Relaxed surfaces of Si8Hf4S3GeAs3Ta4Se (P4mm)

Miller indices refer to the conventional cell with roughly a = 5.0 Å, c = 16.0 Å. A slab's termination, or an adsorbate's site, needn't be the most stable one. Unless it was free, the lattice is the bulk crystal's, which may come from another functional.

A (001) slab (3 As, 1 Ge, 4 Hf, 3 S, 1 Se, 8 Si and 4 Ta atoms), relaxed in r2SCAN with the first 8 atoms held:
24
Lattice="4.9877 0 0 0 4.9877 0 0 0 29.1523" pbc="T T F"
Hf 0 0 12.841
Hf 2.494 2.494 12.86
S 2.494 0 13.811
S 0 2.494 13.811
Ge 0 0 15.71
As 2.494 2.494 15.706
Ta 2.494 0 16.654
Ta 0 2.494 16.654
Se 0 0 7.372
S 2.494 2.494 7.587
Hf 2.494 0 8.562
Hf 0 2.494 8.562
Si 1.248 1.248 10.696
Si 3.74 1.248 10.696
Si 1.248 3.74 10.696
Si 3.74 3.74 10.696
Si 1.246 1.246 18.656
Si 3.742 1.246 18.656
Si 1.246 3.742 18.656
Si 3.742 3.742 18.656
Ta 0 0 20.639
Ta 2.494 2.494 20.645
As 2.494 0 21.697
As 0 2.494 21.697

A (101) slab (9 As, 3 Ge, 12 Hf, 9 S, 3 Se, 24 Si and 12 Ta atoms), relaxed in r2SCAN with the first 24 atoms held:
72
Lattice="4.9877 0 0 0 16.7878 0 0 0 28.0925" pbc="T T F"
Ta 2.494 7.322 12.262
Hf 0 15.888 12.316
S 2.494 0.027 12.604
As 0 8.255 12.553
Si 1.246 5.015 12.851
Si 3.741 5.015 12.851
Si 1.248 13.471 12.871
Si 3.739 13.471 12.871
S 2.494 10.144 13.141
Ge 0 1.84 13.168
Ta 2.494 2.741 13.449
Hf 0 11.043 13.42
Ta 0 6.555 14.635
Hf 2.494 15.166 14.703
As 2.494 7.514 14.934
S 0 16.074 14.986
Si 1.246 4.275 15.231
Si 3.741 4.275 15.231
Si 1.248 12.731 15.25
Si 3.739 12.731 15.25
As 2.494 1.095 15.548
Se 0 9.307 15.492
Ta 0 2 15.83
Hf 2.494 10.302 15.801
As 0 9.575 7.55
S 2.494 1.41 7.756
Ta 2.494 8.791 7.841
Hf 0 0.578 7.872
Si 1.224 6.513 8.01
Si 3.764 6.513 8.01
Si 1.248 14.951 8.018
Si 3.74 14.951 8.018
Ge 0 3.913 8.1
S 2.494 11.584 8.279
Hf 0 12.449 8.628
Ta 2.494 4.152 8.772
Ta 0 8.031 9.936
Hf 2.494 16.652 9.978
S 0 0.809 10.28
As 2.494 9.025 10.275
Si 1.255 5.769 10.444
Si 3.733 5.769 10.444
Si 1.245 14.209 10.411
Si 3.743 14.209 10.411
Se 0 10.79 10.695
As 2.494 2.576 10.792
Ta 0 3.484 11.048
Hf 2.494 11.776 11.008
Ta 2.494 5.857 17.04
Hf 0 14.411 17.101
As 0 6.774 17.323
S 2.494 15.329 17.382
Si 1.246 3.527 17.649
Si 3.742 3.527 17.649
Si 1.249 11.967 17.694
Si 3.739 11.967 17.694
Ge 0 0.401 17.837
S 2.494 8.584 17.843
Ta 2.494 1.255 18.155
Hf 0 9.516 18.195
Ta 0 5.114 19.312
Hf 2.494 13.739 19.403
As 2.494 5.883 19.83
S 0 14.554 19.789
Si 1.261 2.781 20.071
Si 3.727 2.781 20.071
Si 1.244 11.255 20.084
Si 3.744 11.255 20.084
Ta 0 0.398 20.266
Hf 2.494 8.79 20.271
Se 0 7.882 20.563
As 2.494 16.657 20.607

A (203) slab (15 As, 5 Ge, 20 Hf, 15 S, 5 Se, 40 Si and 20 Ta atoms), relaxed in r2SCAN with the first 48 atoms held:
120
Lattice="4.9877 0 0 0 35.3795 0 0 0 27.9117" pbc="T T F"
Se 0 11.645 12.021
Hf 2.494 17.557 12.028
Hf 0 35.229 12.02
S 2.494 29.426 12.064
Si 1.248 15.071 12.242
Si 3.739 15.071 12.242
Si 1.248 32.759 12.245
Si 3.739 32.759 12.245
S 2.494 0.729 12.43
S 0 18.418 12.43
Hf 2.494 12.589 12.462
Hf 0 30.279 12.462
Ta 2.494 8.004 13.073
Ta 0 25.668 13.062
Ge 0 2.449 13.233
As 2.494 20.135 13.231
Si 1.246 5.638 13.346
Si 3.741 5.638 13.346
Si 1.246 23.329 13.345
Si 3.741 23.329 13.345
As 0 8.889 13.486
As 2.494 26.578 13.486
Ta 2.494 3.304 13.632
Ta 0 20.994 13.632
S 2.494 10.682 14.323
Hf 0 16.484 14.279
Se 0 28.28 14.281
Hf 2.494 34.192 14.288
Si 1.248 14.015 14.504
Si 3.739 14.015 14.504
Si 1.248 31.706 14.502
Si 3.739 31.706 14.502
Hf 0 11.535 14.721
S 2.494 17.364 14.69
Hf 2.494 29.224 14.721
S 0 35.053 14.69
Ta 0 6.924 15.322
Ta 2.494 24.639 15.333
As 2.494 1.391 15.491
Ge 0 19.084 15.493
Si 1.246 4.584 15.605
Si 3.741 4.584 15.605
Si 1.246 22.273 15.606
Si 3.741 22.273 15.606
As 2.494 7.834 15.746
As 0 25.524 15.746
Ta 0 2.25 15.892
Ta 2.494 19.939 15.892
S 2.494 31.645 7.625
Si 1.243 34.971 7.682
Si 3.745 34.971 7.682
S 2.494 2.82 7.836
Hf 0 2.01 7.86
Hf 0 32.499 8.028
Ge 0 5.215 8.476
As 0 10.876 8.707
Si 1.228 7.787 8.754
Si 3.76 7.787 8.754
Ta 2.494 10.065 8.9
Ta 2.494 5.347 9.187
S 2.494 12.752 9.729
Se 0 30.368 9.705
Hf 2.494 0.977 9.834
Si 1.244 16.082 9.924
Si 3.743 16.082 9.924
Hf 0 18.49 10.024
S 2.494 19.345 10.02
Si 1.248 33.886 9.96
Si 3.74 33.886 9.96
Hf 0 13.548 10.2
Hf 2.494 31.393 10.181
S 0 1.86 10.273
Ge 0 21.774 10.717
As 0 27.16 10.718
Ta 0 9.029 10.868
As 2.494 3.526 10.989
Si 1.229 24.307 11.021
Si 3.759 24.307 11.021
Ta 2.494 26.537 11.026
Si 1.255 6.719 11.066
Si 3.733 6.719 11.066
As 2.494 9.971 11.345
Ta 0 4.376 11.354
Ta 2.494 21.93 11.455
Hf 2.494 15.579 16.478
S 2.494 27.24 16.513
Hf 0 33.107 16.562
Hf 2.494 10.637 16.753
Si 1.242 13.07 16.802
Si 3.746 13.07 16.802
Si 1.25 30.608 16.821
Si 3.738 30.608 16.821
S 0 16.332 16.956
Hf 0 28.114 16.986
S 2.494 33.975 16.96
Se 0 9.875 17.055
Ta 0 23.625 17.491
Ta 2.494 5.817 17.58
Ge 0 0.376 17.655
Si 1.247 3.459 17.867
Si 3.741 3.459 17.867
Ta 0 18.874 17.918
Si 1.261 21.233 17.931
Si 3.727 21.233 17.931
As 0 6.764 18.037
Ta 2.494 1.15 18.084
As 2.494 24.31 18.111
As 2.494 18.247 18.15
Hf 2.494 32.131 18.755
Hf 2.494 27.119 18.948
Se 0 26.179 19.119
Si 1.241 29.581 19.091
Si 3.747 29.581 19.091
S 0 32.877 19.251
Ta 0 4.786 19.67
Ta 0 0.008 20.058
Si 1.279 2.387 20.191
Si 3.709 2.387 20.191
As 2.494 5.273 20.282
As 2.494 34.819 20.328

A (102) slab (9 As, 3 Ge, 12 Hf, 9 S, 3 Se, 24 Si and 12 Ta atoms), relaxed in r2SCAN with the first 35 atoms held:
72
Lattice="4.9877 0 0 0 18.8802 0 0 0 28.7758" pbc="T T F"
S 2.494 7.044 11.735
As 2.494 16.56 11.782
Hf 0 7.843 12.232
Si 1.246 0.836 12.277
Si 3.741 0.836 12.277
Ta 0 3.193 12.276
Si 1.248 10.331 12.313
Si 3.739 10.331 12.313
Ta 0 17.365 12.283
Hf 0 12.81 12.386
As 2.494 4.046 12.807
S 2.494 13.634 12.898
Se 0 5.64 13.798
Ge 0 15.245 13.901
Hf 2.494 6.525 14.349
Ta 2.494 1.899 14.408
Si 1.248 9.015 14.428
Si 3.739 9.015 14.428
Ta 2.494 16.047 14.4
Si 1.246 18.398 14.396
Si 3.741 18.398 14.396
Hf 2.494 11.509 14.513
As 0 2.728 14.924
S 0 12.316 15.016
S 2.494 4.408 15.969
As 2.494 13.925 16.017
Ta 0 0.558 16.511
Hf 0 5.207 16.467
Si 1.248 7.696 16.548
Si 3.739 7.696 16.548
Ta 0 14.729 16.517
Si 1.246 17.081 16.512
Si 3.741 17.081 16.512
Hf 0 10.174 16.62
As 2.494 1.411 17.041
S 2.494 9.764 7.594
Si 1.243 13.057 8.042
Si 3.745 13.057 8.042
Hf 0 10.564 8.094
Hf 0 15.434 8.504
S 2.494 16.238 8.577
Se 0 8.254 9.508
Ge 0 18.503 9.49
Si 1.23 2.093 10.076
Si 3.758 2.093 10.076
As 0 4.963 10.141
Hf 2.494 9.214 10.103
Si 1.247 11.713 10.179
Si 3.741 11.713 10.179
Ta 2.494 18.561 10.236
Hf 2.494 14.175 10.343
Ta 2.494 4.303 10.364
S 0 15.007 10.886
S 2.494 11.005 17.126
Ge 0 12.669 18.055
Hf 2.494 4.064 18.373
Se 0 3.232 18.519
Ta 2.494 13.381 18.565
Si 1.247 15.697 18.622
Si 3.741 15.697 18.622
Ta 2.494 18.074 18.616
Si 1.239 6.465 18.72
Si 3.749 6.465 18.72
Hf 2.494 8.984 18.683
As 0 0.073 19.186
S 0 9.65 19.259
Ta 0 12.021 20.399
As 2.494 11.421 20.597
Ta 0 16.8 20.57
Si 1.279 14.362 20.804
Si 3.709 14.362 20.804
As 2.494 17.209 21.24

A (203) slab (15 As, 5 Ge, 20 Hf, 15 S, 5 Se, 40 Si and 20 Ta atoms), relaxed in r2SCAN with the first 48 atoms held:
120
Lattice="4.9877 0 0 0 35.3795 0 0 0 25.6519" pbc="T T F"
Ta 0 6.924 10.802
Ta 2.494 24.639 10.814
As 2.494 1.391 10.972
Ge 0 19.084 10.973
Si 1.246 4.584 11.085
Si 3.741 4.584 11.085
Si 1.246 22.273 11.086
Si 3.741 22.273 11.086
As 2.494 7.834 11.227
As 0 25.524 11.227
Ta 0 2.25 11.372
Ta 2.494 19.939 11.372
Se 0 9.535 12.021
Hf 2.494 15.447 12.028
Hf 0 33.119 12.02
S 2.494 27.317 12.064
Si 1.248 12.961 12.242
Si 3.739 12.961 12.242
Si 1.248 30.65 12.245
Si 3.739 30.65 12.245
S 0 16.309 12.43
S 2.494 33.999 12.43
Hf 2.494 10.48 12.462
Hf 0 28.17 12.462
Ta 2.494 5.894 13.073
Ta 0 23.559 13.062
Ge 0 0.339 13.233
As 2.494 18.026 13.231
Si 1.246 3.529 13.346
Si 3.741 3.529 13.346
Si 1.246 21.219 13.345
Si 3.741 21.219 13.345
As 0 6.779 13.486
As 2.494 24.469 13.486
Ta 2.494 1.195 13.632
Ta 0 18.885 13.632
S 2.494 8.572 14.323
Hf 0 14.375 14.279
Se 0 26.17 14.281
Hf 2.494 32.083 14.288
Si 1.248 11.905 14.504
Si 3.739 11.905 14.504
Si 1.248 29.596 14.502
Si 3.739 29.596 14.502
Hf 0 9.425 14.721
S 2.494 15.254 14.69
Hf 2.494 27.115 14.721
S 0 32.944 14.69
Se 0 11.727 7.429
S 2.494 29.558 7.587
Si 1.244 15.114 7.696
Si 3.744 15.114 7.696
Si 1.254 32.869 7.677
Si 3.734 32.869 7.677
S 2.494 0.702 7.841
Hf 2.494 17.577 7.818
S 0 18.39 7.795
Hf 0 35.275 7.85
Hf 2.494 12.651 8.039
Hf 0 30.422 7.983
Ge 0 3.053 8.439
As 0 8.372 8.389
As 2.494 25.994 8.359
As 2.494 20.253 8.584
Si 1.235 5.569 8.764
Si 3.753 5.569 8.764
Ta 2.494 7.805 8.769
Si 1.273 23.273 8.76
Si 3.715 23.273 8.76
Ta 0 25.522 8.765
Ta 2.494 3.194 9.193
Ta 0 20.888 9.183
Se 0 28.295 9.643
S 2.494 10.696 9.719
Hf 0 16.532 9.795
Hf 2.494 34.232 9.834
Si 1.248 14.061 9.958
Si 3.74 14.061 9.958
Si 1.251 31.767 9.957
Si 3.737 31.767 9.957
Hf 0 11.553 10.145
Hf 2.494 29.265 10.161
S 2.494 17.435 10.264
S 0 35.119 10.266
Ta 0 4.813 15.35
Ta 2.494 22.512 15.343
Ge 0 17.011 15.394
As 2.494 34.639 15.384
Si 1.25 2.438 15.593
Si 3.737 2.438 15.593
Si 1.247 20.121 15.609
Si 3.741 20.121 15.609
Ta 0 0.136 15.818
As 2.494 5.75 15.831
Ta 2.494 17.807 15.83
As 0 23.44 15.848
Hf 0 31.077 16.444
Hf 2.494 13.442 16.475
Hf 2.494 8.518 16.754
Si 1.235 10.936 16.81
Si 3.753 10.936 16.81
S 2.494 25.42 16.849
Hf 0 26.173 16.837
Si 1.256 28.607 16.8
Si 3.732 28.607 16.8
Se 0 7.609 16.937
S 0 14.164 16.97
S 2.494 31.898 17.031
Ta 0 21.412 17.448
Ta 2.494 3.741 17.452
Ta 0 16.662 17.798
Ta 2.494 34.466 17.831
Si 1.22 1.381 17.902
Si 3.768 1.381 17.902
Si 1.273 19.05 17.941
Si 3.714 19.05 17.941
As 0 4.363 18.04
As 2.494 21.972 18.041
As 2.494 16.096 18.075
Ge 0 34.276 18.442

A (201) slab (15 As, 5 Ge, 20 Hf, 15 S, 5 Se, 40 Si and 20 Ta atoms), relaxed in r2SCAN with the first 44 atoms held:
120
Lattice="4.9877 0 0 0 32.4453 0 0 0 27.3198" pbc="T T F"
Ta 2.494 8.727 11.507
Ta 0 24.923 11.503
As 0 9.693 11.658
As 2.494 25.915 11.658
Se 0 27.77 11.946
S 2.494 11.648 11.962
Hf 0 12.578 12.106
Hf 2.494 28.8 12.106
Si 1.246 6.532 12.428
Si 3.741 6.532 12.428
Si 1.246 22.755 12.427
Si 3.741 22.755 12.427
Hf 0 0.602 12.767
Hf 2.494 16.844 12.77
S 2.494 1.561 12.916
S 0 17.784 12.916
Ge 0 3.437 13.208
As 2.494 19.656 13.208
Ta 2.494 4.37 13.353
Ta 0 20.593 13.353
Si 1.248 14.516 13.669
Si 3.739 14.516 13.669
Si 1.248 30.739 13.671
Si 3.739 30.739 13.671
Ta 0 8.317 13.967
Ta 2.494 24.567 13.972
As 2.494 9.309 14.122
As 0 25.532 14.122
Se 0 11.164 14.41
S 2.494 27.487 14.426
Hf 2.494 12.194 14.571
Hf 0 28.417 14.571
Si 1.246 6.149 14.891
Si 3.741 6.149 14.891
Si 1.246 22.371 14.893
Si 3.741 22.371 14.893
Hf 2.494 0.238 15.234
Hf 0 16.442 15.231
S 0 1.178 15.381
S 2.494 17.401 15.381
As 2.494 3.05 15.672
Ge 0 19.276 15.672
Ta 0 3.987 15.818
Ta 2.494 20.209 15.818
Si 1.253 7.217 7.573
Si 3.735 7.217 7.573
S 2.494 2.212 7.929
Ge 0 4.753 7.889
S 0 18.439 7.857
As 2.494 20.631 8.068
Hf 0 1.411 8.166
Hf 2.494 17.719 8.155
Ta 2.494 5.061 8.578
Si 1.247 15.279 8.685
Si 3.741 15.279 8.685
Ta 0 21.01 8.665
Si 1.251 31.48 8.657
Si 3.736 31.48 8.657
As 0 26.14 8.883
As 2.494 9.96 9.035
Ta 0 9.017 9.16
Se 0 11.942 9.286
Ta 2.494 25.428 9.306
S 2.494 28.223 9.41
Hf 0 29.103 9.636
Hf 2.494 12.911 9.72
Si 1.244 23.148 9.821
Si 3.744 23.148 9.821
Si 1.246 6.886 10.004
Si 3.742 6.886 10.004
Hf 0 17.233 10.321
Hf 2.494 1.003 10.352
S 0 1.977 10.511
S 2.494 18.217 10.533
As 2.494 3.777 10.768
Ta 0 4.725 10.905
Ge 0 20.025 10.858
Ta 2.494 20.967 10.912
Si 1.248 31.106 11.136
Si 3.74 31.106 11.136
Si 1.244 14.904 11.153
Si 3.744 14.904 11.153
Si 1.246 14.121 16.195
Si 3.741 14.121 16.195
Si 1.244 30.342 16.188
Si 3.743 30.342 16.188
Ta 2.494 7.993 16.433
Ta 0 24.159 16.394
As 2.494 25.221 16.51
As 0 8.949 16.595
S 2.494 10.803 16.842
Se 0 26.953 16.837
Hf 0 11.773 17.05
Hf 2.494 28.021 17.026
Si 1.244 5.782 17.318
Si 3.744 5.782 17.318
Si 1.249 21.986 17.488
Si 3.739 21.986 17.488
Hf 2.494 16.149 17.626
Hf 0 32.303 17.616
S 2.494 0.794 17.883
S 0 16.978 17.915
Ta 0 19.633 18.04
Ta 2.494 3.617 18.134
As 2.494 19.056 18.452
Ta 2.494 24.015 18.609
Ge 0 3.128 18.689
Si 1.242 13.774 18.658
Si 3.746 13.774 18.658
Si 1.25 29.971 18.661
Si 3.738 29.971 18.661
Ta 0 7.556 18.774
As 2.494 8.42 19.171
Hf 2.494 11.363 19.211
As 0 24.591 19.221
Hf 0 27.548 19.3
S 2.494 26.801 19.506
Se 0 10.515 19.645
Si 1.252 5.369 19.739
Si 3.736 5.369 19.739

A (201) slab (15 As, 5 Ge, 20 Hf, 15 S, 5 Se, 40 Si and 20 Ta atoms), relaxed in r2SCAN with the first 48 atoms held:
120
Lattice="4.9877 0 0 0 32.4453 0 0 0 28.5612" pbc="T T F"
Se 0 27.77 11.946
S 2.494 11.648 11.962
Hf 0 12.578 12.106
Hf 2.494 28.8 12.106
Si 1.246 6.532 12.428
Si 3.741 6.532 12.428
Si 1.246 22.755 12.427
Si 3.741 22.755 12.427
Hf 0 0.602 12.767
Hf 2.494 16.844 12.77
S 2.494 1.561 12.916
S 0 17.784 12.916
Ge 0 3.437 13.208
As 2.494 19.656 13.208
Ta 2.494 4.37 13.353
Ta 0 20.593 13.353
Si 1.248 14.516 13.669
Si 3.739 14.516 13.669
Si 1.248 30.739 13.671
Si 3.739 30.739 13.671
Ta 0 8.317 13.967
Ta 2.494 24.567 13.972
As 2.494 9.309 14.122
As 0 25.532 14.122
Se 0 11.164 14.41
S 2.494 27.487 14.426
Hf 2.494 12.194 14.571
Hf 0 28.417 14.571
Si 1.246 6.149 14.891
Si 3.741 6.149 14.891
Si 1.246 22.371 14.893
Si 3.741 22.371 14.893
Hf 2.494 0.238 15.234
Hf 0 16.442 15.231
S 0 1.178 15.381
S 2.494 17.401 15.381
As 2.494 3.05 15.672
Ge 0 19.276 15.672
Ta 0 3.987 15.818
Ta 2.494 20.209 15.818
Si 1.248 14.132 16.135
Si 3.739 14.132 16.135
Si 1.248 30.356 16.133
Si 3.739 30.356 16.133
Ta 2.494 7.961 16.436
Ta 0 24.156 16.432
As 0 8.926 16.586
As 2.494 25.149 16.586
Si 1.247 7.217 7.573
Si 3.741 7.217 7.573
S 2.494 2.208 7.916
Ge 0 4.752 7.907
Hf 0 1.406 8.157
Ta 2.494 5.074 8.582
Si 1.249 31.473 8.652
Si 3.738 31.473 8.652
As 2.494 9.966 9.022
As 0 26.117 8.993
Ta 0 9.022 9.149
Se 0 12.085 9.214
Ta 2.494 25.372 9.398
S 2.494 28.179 9.422
Hf 0 29.082 9.642
Hf 2.494 12.794 9.84
Si 1.229 23.143 9.922
Si 3.758 23.143 9.922
Si 1.245 6.896 10.005
Si 3.742 6.896 10.005
Hf 2.494 1.002 10.341
Ge 0 20.566 10.35
S 2.494 18.091 10.361
S 0 1.97 10.502
Hf 0 17.266 10.556
As 2.494 3.781 10.77
Ta 0 4.729 10.903
Ta 2.494 20.93 10.994
Si 1.248 14.924 11.079
Si 3.74 14.924 11.079
Si 1.244 31.102 11.123
Si 3.744 31.102 11.123
Ta 2.494 8.745 11.508
As 0 9.721 11.648
Ta 0 24.927 11.581
As 2.494 25.97 11.77
S 2.494 10.798 16.836
Se 0 26.977 16.917
Hf 0 11.775 17.035
Hf 2.494 28.001 17.07
Si 1.246 5.76 17.392
Si 3.742 5.76 17.392
Si 1.251 21.965 17.505
Si 3.737 21.965 17.505
Hf 2.494 16.133 17.622
Hf 0 32.291 17.703
S 2.494 0.812 17.842
S 0 16.962 17.91
Ge 0 2.706 18.043
Ta 0 19.608 18.042
Ta 2.494 3.588 18.226
As 2.494 19.06 18.46
Si 1.246 13.771 18.63
Si 3.741 13.771 18.63
Si 1.247 29.955 18.645
Si 3.741 29.955 18.645
Ta 2.494 23.996 18.693
Ta 0 7.577 18.8
As 2.494 8.418 19.202
Hf 2.494 11.365 19.2
As 0 24.484 19.298
S 2.494 26.649 19.449
Hf 0 27.583 19.51
Se 0 10.503 19.616
Si 1.26 5.385 19.894
Si 3.728 5.385 19.894
Hf 2.494 31.991 20.076
S 0 0.409 20.328
Ta 0 3.058 20.451
As 2.494 2.576 20.854
Si 1.251 29.611 21.036
Si 3.737 29.611 21.036

A (112) slab (12 As, 4 Ge, 16 Hf, 12 S, 4 Se, 32 Si and 16 Ta atoms), relaxed in r2SCAN with the first 40 atoms held:
96
Lattice="7.0536 0 0 0 17.5131 0 0 0 27.1329" pbc="T T F"
Si 1.763 4.453 11.132
Si 5.291 4.453 11.132
Si 1.762 13.269 11.158
Si 5.292 13.269 11.158
Ta 1.763 1.917 11.943
Ta 5.29 1.917 11.943
Ta 0 6.284 11.938
Ta 3.527 6.309 11.949
Hf 1.763 10.586 11.904
Hf 5.29 10.586 11.904
Hf 0 15.248 12.029
Hf 3.527 15.23 12.021
Si 0 3.743 12.745
Si 3.527 3.742 12.747
Si 0 12.559 12.771
Si 3.527 12.558 12.774
Se 0 8.921 13.098
S 3.527 9.014 13.139
As 0 0.34 13.175
Ge 3.527 0.343 13.177
As 1.763 6.493 13.956
As 5.29 6.493 13.956
S 1.763 15.408 14.026
S 5.29 15.408 14.026
Si 1.764 3.032 14.36
Si 5.289 3.032 14.36
Si 1.765 11.848 14.386
Si 5.288 11.848 14.386
Hf 1.763 9.165 15.132
Hf 5.29 9.165 15.132
Ta 1.763 0.497 15.171
Ta 5.29 0.497 15.171
Ta 0 4.888 15.177
Ta 3.527 4.863 15.166
Hf 0 13.81 15.249
Hf 3.527 13.828 15.257
Si 0 2.322 15.975
Si 3.527 2.322 15.973
Si 0 11.137 16.002
Si 3.527 11.139 15.999
As 1.741 9.355 7.464
As 5.313 9.355 7.464
S 1.752 0.807 7.649
S 5.302 0.807 7.649
Si 1.744 14.576 7.837
Si 5.31 14.576 7.837
Si 1.792 5.79 7.868
Si 5.261 5.79 7.868
Ta 0 7.763 8.745
Ta 3.527 7.756 8.709
Hf 1.721 11.967 8.744
Hf 5.333 11.967 8.744
Hf 0 16.726 8.737
Hf 3.527 16.765 8.734
Ta 1.872 3.264 8.794
Ta 5.182 3.264 8.794
Si 0 5.131 9.417
Si 0 14.012 9.447
Si 3.527 13.996 9.428
Si 3.527 5.185 9.482
Se 3.527 10.317 9.825
S 0 10.395 9.893
As 3.527 1.719 10.01
Ge 0 2.038 9.985
As 1.765 7.922 10.716
As 5.288 7.922 10.716
S 1.742 16.819 10.748
S 5.312 16.819 10.748
Se 3.527 7.501 16.387
S 0 7.579 16.448
As 3.527 16.432 16.423
Ge 0 16.453 16.425
As 1.753 5.083 17.155
As 5.301 5.083 17.155
S 1.791 13.99 17.326
S 5.262 13.99 17.326
Si 1.763 1.685 17.644
Si 5.291 1.685 17.644
Si 1.744 10.344 17.717
Si 5.31 10.344 17.717
Ta 0 3.571 18.282
Ta 3.527 3.602 18.295
Hf 3.527 12.301 18.39
Hf 0 12.43 18.411
Ta 1.742 16.649 18.356
Ta 5.311 16.649 18.356
Hf 1.752 7.562 18.481
Hf 5.302 7.562 18.481
Si 3.527 1.034 19.223
Si 0 1.073 19.23
Si 3.527 9.747 19.292
Si 0 9.812 19.338
Ge 3.527 14.875 19.485
S 3.527 5.982 19.56
As 0 15.037 19.686
Se 0 5.943 19.785

A (100) slab (9 As, 3 Ge, 12 Hf, 9 S, 3 Se, 24 Si and 12 Ta atoms), relaxed in r2SCAN with the first 24 atoms held:
72
Lattice="4.9877 0 0 0 16.0298 0 0 0 28.7174" pbc="T T F"
Hf 2.494 2.181 12.488
S 0 3.132 12.488
As 2.494 5.027 12.488
Ta 0 5.974 12.488
Ta 2.494 9.996 12.488
As 0 10.973 12.488
S 2.494 12.952 12.488
Hf 0 13.893 12.488
Si 1.248 0.019 13.733
Si 3.739 0.019 13.733
Si 1.246 7.968 13.735
Si 3.741 7.968 13.735
Hf 0 2.161 14.981
S 2.494 3.132 14.981
Ge 0 5.03 14.981
Ta 2.494 5.974 14.981
Ta 0 9.969 14.981
As 2.494 10.973 14.981
Se 0 12.851 14.981
Hf 2.494 13.893 14.981
Si 1.248 0.019 16.23
Si 3.739 0.019 16.23
Si 1.246 7.968 16.228
Si 3.741 7.968 16.228
As 2.494 5.19 7.234
As 0 10.8 7.265
S 2.494 12.999 7.343
S 0 3.035 7.361
Hf 0 13.717 7.632
Hf 2.494 2.359 7.736
Ta 0 5.692 7.788
Ta 2.494 10.148 7.81
Si 1.243 0.009 8.57
Si 3.744 0.009 8.57
Si 1.248 7.968 8.575
Si 3.74 7.968 8.575
Hf 0 2.156 9.972
S 2.494 3.154 10.031
Ta 2.494 5.969 9.984
Ta 0 9.96 10.005
Se 0 12.814 10.001
Hf 2.494 13.906 9.966
Ge 0 5.013 10.099
As 2.494 11.036 10.068
Si 1.245 0.013 11.181
Si 3.743 0.013 11.181
Si 1.249 7.969 11.183
Si 3.739 7.969 11.183
As 2.494 4.992 17.436
Hf 2.494 2.197 17.493
S 0 3.142 17.501
Ta 0 5.952 17.461
Ta 2.494 10.026 17.477
As 0 11 17.476
S 2.494 12.91 17.51
Hf 0 13.851 17.536
Si 1.246 7.965 18.675
Si 3.742 7.965 18.675
Si 1.241 0.01 18.763
Si 3.747 0.01 18.763
Ta 2.494 5.932 19.79
Ta 0 9.942 19.838
Hf 0 2.192 19.89
Hf 2.494 13.844 19.908
S 2.494 3.167 20.012
As 2.494 10.853 20.114
Se 0 12.8 20.211
Ge 0 5.549 20.422
Si 1.254 7.917 21.128
Si 3.733 7.917 21.128
Si 1.247 0.02 21.175
Si 3.741 0.02 21.175

A (213) slab (15 As, 5 Ge, 20 Hf, 15 S, 5 Se, 40 Si and 20 Ta atoms), relaxed in r2SCAN with the first 52 atoms held:
120
Lattice="11.1527 0 0 -2.2305 17.3705 0 0 0 26.0888" pbc="T T F"
Si 3.903 4.065 11.001
Si 9.478 4.064 10.998
Si 2.788 12.81 10.975
Si 8.364 12.81 10.974
Ta 6.692 10.749 11.23
Hf 7.807 1.854 11.317
S 3.346 7.566 11.35
Ge 2.231 16.165 11.386
As 1.115 9.822 11.617
S 2.231 0.976 11.684
Hf 8.922 6.698 11.712
Ta 7.807 15.294 11.75
Si 1.675 4.494 12.029
Si 7.25 4.493 12.027
Si 0.558 13.239 12.003
Si 6.134 13.239 12.002
Hf 0 2.302 12.339
Se 6.692 8.09 12.34
Ta -1.115 11.153 12.27
As 5.576 16.598 12.414
As 4.461 10.252 12.646
S 5.576 1.406 12.713
Hf 1.115 7.128 12.742
Ta 0 15.724 12.779
Si -1.673 13.669 13.033
Si 3.903 13.669 13.032
Si -0.558 4.924 13.059
Si 5.017 4.923 13.057
Ta 2.231 11.608 13.288
Hf 3.346 2.713 13.376
S 10.037 8.426 13.408
Ge 8.922 17.025 13.444
S 8.922 1.836 13.742
As 7.807 10.681 13.675
Hf 4.461 7.557 13.771
Ta 3.346 16.154 13.808
Si 2.789 5.352 14.085
Si 8.366 5.353 14.087
Si 1.673 14.098 14.061
Si 7.25 14.099 14.062
Ta 5.576 12.012 14.328
Hf 6.692 3.161 14.397
Se 2.231 8.949 14.398
As 3.346 0.087 14.472
As 0 11.111 14.704
S 1.115 2.265 14.771
Hf 7.807 7.987 14.8
Ta 6.692 16.583 14.837
Si 0.556 5.783 15.115
Si 6.133 5.783 15.117
Si -0.558 14.528 15.09
Si 5.018 14.529 15.091
As 9.954 8.121 7.444
S 8.737 16.569 7.668
Si 10.388 2.916 7.774
Si 9.486 11.628 7.894
Hf 9.094 0.627 8.47
As 2.231 8.585 8.477
Ta 7.997 9.385 8.463
S 1.094 17.022 8.627
Hf 9.901 5.509 8.689
Ta 8.856 14.095 8.778
Si 2.832 3.318 8.915
Si 7.256 11.921 8.879
Si 1.682 12.08 8.9
Si 8.344 3.253 8.974
Ge 6.378 14.587 9.071
Hf 1.173 0.916 9.247
Ta 0.041 9.888 9.203
S 7.745 6.752 9.273
As 5.54 9.015 9.307
S 6.787 0.176 9.469
Hf 2.248 5.89 9.745
Si 0.566 3.635 9.829
Ta 1.065 14.541 9.803
Si 6.149 3.677 9.916
Si -0.53 12.407 9.895
Si 5.013 12.351 9.873
Hf 4.467 1.393 10.214
Se 0.01 7.248 10.238
Ta 3.332 10.291 10.211
As -1.152 15.75 10.376
S 10.067 0.538 10.696
Hf 5.611 6.325 10.691
As 8.988 9.379 10.7
Ta 4.489 14.901 10.803
Ta 8.894 12.417 15.262
Ge 6.658 0.529 15.351
Hf 9.96 3.497 15.4
S 5.525 9.329 15.425
S 4.436 2.745 15.733
As 3.373 11.533 15.721
Ta -1.14 16.964 15.778
Hf -0.008 8.48 15.86
Si 9.448 6.179 16.214
Si 2.786 14.853 16.171
Si 8.378 14.948 16.208
Hf 2.26 4.071 16.333
Si 3.881 6.277 16.26
Ta 1.147 12.763 16.252
Se 8.908 9.766 16.737
As 10.134 0.803 16.845
As 6.855 12.155 16.817
Ta 2.342 17.306 16.819
S 7.833 3.132 16.874
Hf 3.261 9.001 16.925
Si 7.23 6.648 17.141
Si 0.567 15.275 17.149
Si 1.615 6.571 17.191
Si 6.183 15.379 17.208
Ta 4.582 13.183 17.294
Hf 5.589 4.36 17.378
S 1.111 10.281 17.473
Ta 7.622 0.52 17.582
Hf 6.444 9.36 17.663
Ge 3.326 2.017 17.941
Si 3.97 15.655 18.165
Si 5.159 6.953 18.314
Se 4.447 10.741 18.73
As 5.581 1.808 18.804
